Relaxed surfaces of MoV3N4 (P-6m2)

Miller indices refer to the conventional cell with roughly a = 5.5 Å, c = 2.7 Å. A slab's termination, or an adsorbate's site, needn't be the most stable one. Unless it was free, the lattice is the bulk crystal's, which may come from another functional.

A (10-10) slab (3 Mo, 12 N and 9 V atoms), relaxed in r2SCAN with the first 8 atoms held:
24
Lattice="2.6776 0 0 0 5.5385 0 0 0 27.3791" pbc="T T F"
V 0 0 12.086
Mo 0 2.769 12.095
N 1.339 1.347 12.916
N 1.339 4.191 12.916
V 0 1.392 14.497
V 0 4.146 14.497
N 1.339 0 15.249
N 1.339 2.769 15.293
Mo 0 0 7.33
V 0 2.769 7.422
N 1.339 1.427 8.115
N 1.339 4.112 8.115
V 0 1.374 9.704
V 0 4.165 9.704
N 1.339 0 10.502
N 1.339 2.769 10.461
Mo 0 0 16.897
V 0 2.769 16.882
N 1.339 1.424 17.7
N 1.339 4.114 17.7
V 0 1.39 19.342
V 0 4.148 19.342
N 1.339 0 19.92
N 1.339 2.769 19.936

A (10-10) slab (3 Mo, 12 N and 9 V atoms), relaxed in r2SCAN with the first 8 atoms held:
24
Lattice="2.6776 0 0 0 5.5385 0 0 0 27.388" pbc="T T F"
V 0 1.377 12.086
V 0 4.161 12.086
N 1.339 2.769 12.838
N 1.339 0 12.882
V 0 0 14.472
Mo 0 2.769 14.48
N 1.339 1.347 15.302
N 1.339 4.191 15.302
V 0 1.484 7.378
V 0 4.054 7.378
N 1.339 0 7.896
N 1.339 2.769 8.133
Mo 0 0 9.65
V 0 2.769 9.723
N 1.339 1.409 10.507
N 1.339 4.13 10.507
V 0 1.387 16.889
V 0 4.151 16.889
N 1.339 0 17.63
N 1.339 2.769 17.653
Mo 0 0 19.302
V 0 2.769 19.268
N 1.339 1.417 19.939
N 1.339 4.121 19.939

A (20-21) slab (6 Mo, 24 N and 18 V atoms), relaxed in r2SCAN with the first 16 atoms held:
48
Lattice="5.5385 0 0 2.7692 7.1891 0 0 0 23.8454" pbc="T T F"
N 1.422 0.449 10.911
N 4.116 0.449 10.911
N 2.769 4.058 10.895
N 5.538 4.087 10.863
V 2.769 2 11.187
Mo 5.538 1.995 11.193
V 4.146 5.586 11.196
V 6.93 5.586 11.196
N 5.538 6.082 12.649
N 1.422 2.444 12.698
N 4.116 2.444 12.698
N 2.769 6.053 12.682
V 1.377 0.392 12.983
V 4.161 0.392 12.983
V 2.769 3.995 12.973
Mo 5.538 3.989 12.979
N 5.538 0.206 7.344
N 2.769 0.185 7.425
N 4.163 3.688 7.39
N 6.914 3.688 7.39
Mo 2.769 5.113 7.605
V 1.415 1.566 7.693
V 4.123 1.566 7.693
V 5.538 5.117 7.689
N 2.769 2.062 9.141
N 5.538 2.091 9.099
N 4.191 5.634 9.12
N 6.886 5.634 9.12
V 2.769 0 9.386
V 1.393 3.598 9.387
V 4.146 3.598 9.387
Mo 2.769 7.188 9.368
N 5.538 0.839 14.464
N 2.769 0.889 14.459
N 4.116 4.429 14.477
N 6.961 4.429 14.477
V 1.39 2.399 14.774
V 4.148 2.399 14.774
V 2.769 6.001 14.776
Mo 5.538 5.997 14.786
N 5.538 2.824 16.224
N 2.769 2.859 16.211
N 4.116 6.384 16.274
N 6.961 6.384 16.274
V 5.538 0.821 16.447
Mo 2.769 0.823 16.54
V 4.135 4.354 16.469
V 6.942 4.354 16.469

A (40-41) slab (10 Mo, 40 N and 30 V atoms), relaxed in r2SCAN with the first 32 atoms held:
80
Lattice="5.5385 0 0 2.7692 11.7353 0 0 0 24.6394" pbc="T T F"
V 1.377 1.462 10.585
V 4.161 1.462 10.585
V 2.769 7.335 10.573
Mo 5.538 7.331 10.581
N 5.538 11.668 10.724
N 1.422 5.774 10.783
N 4.116 5.774 10.783
N 2.769 11.65 10.763
V 1.377 3.905 11.679
V 4.161 3.905 11.679
V 2.769 9.778 11.668
Mo 5.538 9.775 11.675
N 2.769 2.376 11.818
N 5.538 2.359 11.858
N 4.116 8.217 11.878
N 6.961 8.217 11.878
Mo 2.769 0.483 12.77
V 5.538 0.487 12.762
V 4.161 6.349 12.774
V 6.916 6.349 12.774
N 2.769 4.82 12.912
N 5.538 4.802 12.952
N 4.116 10.661 12.972
N 6.961 10.661 12.972
Mo 2.769 2.927 13.864
V 5.538 2.93 13.856
V 4.161 8.793 13.868
V 6.916 8.793 13.868
N 5.538 7.246 14.046
N 2.769 7.264 14.007
N 1.347 1.37 14.066
N 4.191 1.37 14.066
V 1.446 5.717 7.436
V 4.092 5.717 7.436
Mo 2.769 11.592 7.369
N 5.538 4.363 7.499
V 5.538 11.539 7.469
N 2.769 4.342 7.602
N 4.167 10.158 7.585
N 6.91 10.158 7.585
Mo 5.538 2.416 8.341
V 2.769 2.454 8.42
N 5.538 6.856 8.413
V 4.118 8.342 8.415
V 6.959 8.342 8.415
N 2.769 6.809 8.512
N 1.425 0.9 8.565
N 4.114 0.9 8.565
V 2.769 4.875 9.506
Mo 5.538 4.893 9.476
V 4.146 10.751 9.499
V 6.931 10.751 9.499
N 1.412 3.311 9.689
N 4.127 3.311 9.689
N 2.769 9.183 9.699
N 5.538 9.213 9.654
Mo 2.769 5.393 14.941
V 5.538 5.398 14.93
V 4.147 11.261 14.938
V 6.929 11.261 14.938
N 1.342 3.817 15.111
N 4.196 3.817 15.111
N 2.769 9.713 15.093
N 5.538 9.681 15.1
V 1.382 1.926 16.111
V 4.157 1.926 16.111
V 5.538 7.832 16.106
N 2.769 0.345 16.198
N 5.538 0.393 16.177
Mo 2.769 7.816 16.152
N 4.189 6.2 16.261
N 6.888 6.2 16.261
V 1.372 4.316 17.014
V 4.167 4.316 17.014
V 5.538 10.272 16.996
Mo 2.769 10.327 17.072
N 2.769 3.024 17.157
N 5.538 3.007 17.168
N 4.185 8.846 17.226
N 6.892 8.846 17.226

A (30-31) slab (8 Mo, 32 N and 24 V atoms), relaxed in r2SCAN with the first 24 atoms held:
64
Lattice="5.5385 0 0 2.7692 9.3558 0 0 0 24.8864" pbc="T T F"
V 1.377 1.067 10.733
V 4.161 1.067 10.733
N 2.769 8.866 10.729
N 5.538 8.888 10.692
N 4.116 5.326 11.434
N 6.961 5.326 11.434
V 2.769 6.901 11.408
Mo 5.538 6.897 11.415
N 2.769 1.831 12.065
N 5.538 1.809 12.102
V 1.377 3.366 12.105
V 4.161 3.366 12.105
N 4.116 7.625 12.807
N 6.961 7.625 12.807
V 2.769 9.2 12.781
Mo 5.538 9.196 12.788
N 2.769 4.13 13.437
N 5.538 4.108 13.475
V 4.161 5.665 13.478
V 6.916 5.665 13.478
N 1.347 0.568 14.18
N 4.191 0.568 14.18
Mo 2.769 2.139 14.161
V 5.538 2.143 14.154
Mo 2.769 9.191 7.346
N 4.158 7.733 7.396
N 6.919 7.733 7.396
V 5.538 9.102 7.442
N 5.538 4.384 8.002
N 2.769 4.381 8.086
V 4.121 5.79 8.083
V 6.956 5.79 8.083
Mo 5.538 2.283 8.598
N 1.426 0.75 8.654
N 4.112 0.75 8.654
V 2.769 2.312 8.675
N 2.769 6.551 9.411
N 5.538 6.573 9.361
V 4.145 8.11 9.367
V 6.932 8.11 9.367
N 1.418 3.012 10.038
N 4.12 3.012 10.038
V 2.769 4.592 10.039
Mo 5.538 4.588 10.03
N 5.538 6.399 14.841
N 2.769 6.454 14.83
V 4.148 7.987 14.854
V 6.929 7.987 14.854
N 1.344 2.877 15.503
N 4.194 2.877 15.503
Mo 2.769 4.47 15.526
V 5.538 4.468 15.511
N 5.538 8.646 16.2
N 2.769 8.685 16.196
V 1.382 0.878 16.284
V 4.157 0.878 16.284
V 5.538 6.749 16.794
N 4.191 5.141 16.918
N 6.886 5.141 16.918
Mo 2.769 6.775 16.888
N 5.538 1.843 17.448
N 2.769 1.861 17.441
V 1.371 3.16 17.45
V 4.168 3.16 17.45

A (11-21) slab (6 Mo, 24 N and 18 V atoms), relaxed in r2SCAN with the first 16 atoms held:
48
Lattice="6.1517 0 0 -1.3277 6.0068 0 0 0 25.1984" pbc="T T F"
N 4.194 2.6 11.145
V -0.162 3.635 11.14
N 0.42 5.63 11.145
V 3.571 0.623 11.15
N 5.407 0.384 12.081
V 1.091 1.345 12.107
N 1.633 3.345 12.134
Mo 3.496 4.353 12.107
N 2.914 1.075 13.07
V 4.736 2.074 13.075
N -0.792 4.051 13.07
V 1.003 5.086 13.065
N 0.42 1.835 14.006
V 2.256 2.796 14.032
Mo 4.662 5.805 14.032
N 2.799 4.796 14.059
N 0.641 5.78 7.326
V 3.668 0.717 7.412
N 4.368 2.845 7.358
V -0.096 3.71 7.421
Mo 1.135 1.396 8.214
N 5.438 0.423 8.312
N 1.743 3.48 8.285
V 3.575 4.402 8.283
N 3.038 1.153 9.221
V 4.839 2.175 9.211
N -0.723 4.19 9.244
V 1.092 5.179 9.214
N 0.469 1.885 10.202
Mo 2.311 2.898 10.164
N 2.918 4.933 10.17
V 4.734 5.907 10.16
V 3.491 0.55 15.002
N 4.083 2.518 14.978
V -0.246 3.54 15.013
N 0.379 5.508 14.987
N 1.593 3.278 15.946
V 3.421 4.237 15.95
N 5.276 0.225 15.967
Mo 0.999 1.241 15.993
N 5.238 3.996 16.834
N 2.861 0.972 16.879
V 4.681 2.023 16.91
V 0.982 4.993 16.902
N 2.725 4.624 17.815
V 4.575 5.661 17.768
N 0.185 1.516 17.889
Mo 2.227 2.725 17.859

A (11-20) slab (4 Mo, 16 N and 12 V atoms), relaxed in r2SCAN:
32
Lattice="2.6776 0 0 0 9.5929 0 0 0 25.6717" pbc="T T F"
N 1.339 0.888 7.454
V 0 2.226 7.467
N 1.339 3.122 8.7
Mo 0 4.715 8.702
V 0 9.531 8.691
N 1.339 8.087 8.813
N 1.339 5.644 10.049
V 0 7.238 10.031
N 1.339 0.824 10.076
V 0 2.404 10.099
V 0 4.814 11.416
Mo 0 0.015 11.474
N 1.339 3.219 11.457
N 1.339 7.964 11.468
V 0 2.416 12.832
N 1.339 5.637 12.771
V 0 7.212 12.84
N 1.339 0.841 12.901
N 1.339 3.168 14.204
Mo 0 4.811 14.198
N 1.339 8.016 14.214
V 0 0.017 14.255
N 1.339 0.848 15.623
V 0 2.442 15.641
N 1.339 5.621 15.596
V 0 7.2 15.572
N 1.339 3.29 16.859
V 0 4.735 16.981
N 1.339 7.919 16.971
Mo 0 9.512 16.969
N 1.339 5.685 18.218
V 0 7.023 18.205

A (21-30) slab (6 Mo, 24 N and 18 V atoms), relaxed in r2SCAN with the first 19 atoms held:
48
Lattice="2.6776 0 0 0 14.6534 0 0 0 24.8693" pbc="T T F"
N 1.339 8.854 10.328
V 0 5.748 10.925
V 0 13.086 10.916
N 1.339 4.187 11.226
N 1.339 11.542 11.259
Mo 0 1.047 11.83
V 0 8.379 11.837
N 1.339 6.818 12.091
N 1.339 14.087 12.141
V 0 3.666 12.729
V 0 10.982 12.738
N 1.339 9.42 13.039
N 1.339 2.122 13.072
Mo 0 6.28 13.643
V 0 13.612 13.65
N 1.339 12.051 13.904
N 1.339 4.667 13.954
V 0 8.899 14.542
V 0 1.562 14.551
V 0 9.851 7.443
V 0 2.49 7.477
N 1.339 1.154 7.684
N 1.339 8.527 7.693
Mo 0 5.171 8.266
V 0 12.535 8.31
N 1.339 11.046 8.413
N 1.339 3.595 8.524
V 0 0.516 9.081
V 0 7.854 9.08
N 1.339 6.315 9.411
N 1.339 13.612 9.371
V 0 3.143 10.037
Mo 0 10.469 10.029
N 1.339 1.571 10.297
N 1.339 14.651 14.821
N 1.339 7.346 14.858
V 0 4.209 15.487
Mo 0 11.525 15.491
N 1.339 2.641 15.737
N 1.339 9.898 15.78
V 0 6.706 16.382
V 0 14.069 16.357
N 1.339 5.267 16.536
N 1.339 12.623 16.603
Mo 0 1.965 17.208
V 0 9.187 17.159
N 1.339 0.529 17.433
N 1.339 7.885 17.392

A (21-31) slab (7 Mo, 28 N and 21 V atoms), relaxed in r2SCAN with the first 20 atoms held:
56
Lattice="6.1517 0 0 -0.1623 7.7023 0 0 0 25.0829" pbc="T T F"
V 4.824 2.835 11.031
V 4.749 6.675 11.039
N 3.029 1.834 11.295
N 2.914 5.738 11.254
Mo 2.331 3.772 11.788
V 2.243 7.623 11.794
N 0.42 6.654 12.038
N 0.468 2.802 12.066
V 6.077 0.859 12.54
V 5.989 4.721 12.532
N 4.194 3.72 12.796
N 4.079 7.624 12.755
V 3.571 1.807 13.295
Mo 3.496 5.659 13.289
N 1.748 0.838 13.54
N 1.633 4.688 13.567
V 1.091 2.745 14.041
V 1.003 6.607 14.033
N 5.407 1.808 14.256
N 5.359 5.606 14.297
V 4.836 1.771 7.493
N 3.222 0.981 7.569
N 2.849 4.763 7.627
V 2.495 3.008 8.075
V 2.355 6.592 8.11
N 0.58 2.097 8.206
N 0.564 5.817 8.375
V -0.067 3.885 8.837
Mo 5.962 7.656 8.755
N 4.288 2.905 9.051
N 4.149 6.743 9.136
V 3.66 0.905 9.548
V 3.602 4.798 9.508
N 1.75 3.833 9.782
N 1.704 7.647 9.78
Mo 1.16 1.883 10.241
V 1.074 5.753 10.292
N 5.465 0.909 10.565
N 5.411 4.772 10.553
V 4.759 3.702 14.81
Mo 4.663 7.551 14.806
N 2.923 2.714 15.02
N 2.795 6.577 15.065
V 2.271 4.633 15.523
V 2.332 0.784 15.553
N 0.35 7.444 15.747
N 0.428 3.666 15.78
Mo 6.045 1.707 16.334
V 5.976 5.597 16.27
N 4.078 4.597 16.482
N 4.111 0.701 16.594
V 3.47 2.701 16.918
V 3.388 6.458 16.946
N 1.695 1.795 17.23
N 1.591 5.521 17.214
Mo 1.181 3.647 17.704

A (11-21) slab (12 Mo, 48 N and 36 V atoms), relaxed in r2SCAN:
96
Lattice="7.704 0 0 0 9.5929 0 0 0 26.1818" pbc="T T F"
N 0.364 0.769 7.314
N 4.031 0.744 7.39
Mo 5.818 9.535 7.351
V 2.078 9.56 7.441
V 4.798 2.342 8.333
V 0.971 2.368 8.34
N 2.95 3.158 8.34
N 6.829 7.947 8.328
N 6.89 3.198 8.369
V 1.022 7.219 8.38
V 4.83 7.257 8.392
N 2.966 8 8.376
Mo 0.036 0.001 9.217
N 2.001 0.808 9.243
N 5.773 0.805 9.25
Mo 3.756 4.789 9.175
V 7.629 4.767 9.241
N 5.77 5.649 9.236
N 1.854 5.644 9.277
V 3.889 9.584 9.268
V 2.86 2.411 10.193
V 6.721 2.409 10.172
N 0.942 3.192 10.218
N 4.781 3.157 10.182
V 2.845 7.196 10.218
V 6.696 7.207 10.212
N 0.938 7.962 10.234
N 4.803 8.001 10.241
V 1.839 4.82 11.129
Mo 5.682 4.824 11.125
N 7.649 5.62 11.138
Mo 1.876 0.005 11.189
N 3.843 0.827 11.167
N 7.637 0.822 11.202
N 3.74 5.617 11.169
V 5.732 9.591 11.179
V 0.866 2.406 12.121
V 4.712 2.414 12.124
N 2.803 3.208 12.126
N 6.647 3.165 12.118
V 0.853 7.21 12.148
V 4.719 7.205 12.139
N 2.797 7.959 12.147
N 6.648 8.004 12.143
N 1.81 5.63 13.048
Mo 3.741 0.008 13.108
V 7.589 0 13.11
N 1.783 0.833 13.134
N 5.691 0.829 13.082
V 3.708 4.796 13.072
Mo 7.556 4.805 13.074
N 5.606 5.625 13.1
V 2.739 2.414 14.034
V 6.578 2.409 14.043
N 0.796 3.162 14.035
N 4.649 3.208 14.039
V 2.727 7.202 14.061
V 6.584 7.211 14.058
N 0.79 8.005 14.056
N 4.65 7.961 14.064
N 3.648 0.823 15.044
N 7.557 0.821 15.013
Mo 1.717 4.802 14.993
V 5.565 4.794 15.003
N 3.66 5.619 14.979
N 7.454 5.623 15.015
V 1.754 0.024 15.053
Mo 5.614 0.027 15.057
N 2.655 3.165 15.948
N 6.494 3.204 15.941
V 0.747 2.4 15.964
V 4.601 2.411 15.97
V 0.733 7.207 15.989
V 4.576 7.205 16.009
N 2.651 7.988 15.963
N 6.515 7.953 16
N 1.739 0.847 16.905
N 5.527 0.853 16.946
V 7.408 4.787 16.914
N 1.592 5.604 16.939
N 5.524 5.602 16.932
V 3.668 9.564 16.941
Mo 3.557 4.797 16.965
Mo 7.541 9.586 17.007
V 2.57 2.423 17.802
V 6.467 2.461 17.789
N 0.627 3.204 17.806
V 6.499 7.139 17.849
V 2.622 7.164 17.842
N 0.643 7.955 17.842
N 4.407 7.994 17.813
N 4.468 3.151 17.854
V 1.515 4.764 18.741
Mo 5.479 4.738 18.831
N 7.266 5.54 18.792
N 3.229 5.565 18.868
